Relaxed crystal structures

Sc2GeO2 (I4/mmm), relaxed in r2SCAN:
{"group": "I4/mmm", "cell": {"a": 3.535, "c": 12.67}, "sites": [["Sc", "4e", 0, 0, 0.3316], ["Ge", "2a", 0, 0, 0], ["O", "4d", 0, 0.5, 0.25]]}

Y2GeO2 (I4/mmm), relaxed in r2SCAN:
{"group": "I4/mmm", "cell": {"a": 3.768, "c": 13.331}, "sites": [["Y", "4e", 0, 0, 0.3356], ["Ge", "2a", 0, 0, 0], ["O", "4d", 0, 0.5, 0.25]]}

PbLa2O2 (I4/mmm), relaxed in r2SCAN:
{"group": "I4/mmm", "cell": {"a": 4.027, "c": 14.988}, "sites": [["La", "4e", 0, 0, 0.3323], ["Pb", "2a", 0, 0, 0], ["O", "4d", 0, 0.5, 0.25]]}

PbLu2O2 (I4/mmm), relaxed in r2SCAN:
{"group": "I4/mmm", "cell": {"a": 3.739, "c": 13.863}, "sites": [["Lu", "4e", 0, 0, 0.3289], ["Pb", "2a", 0, 0, 0], ["O", "4d", 0, 0.5, 0.25]]}
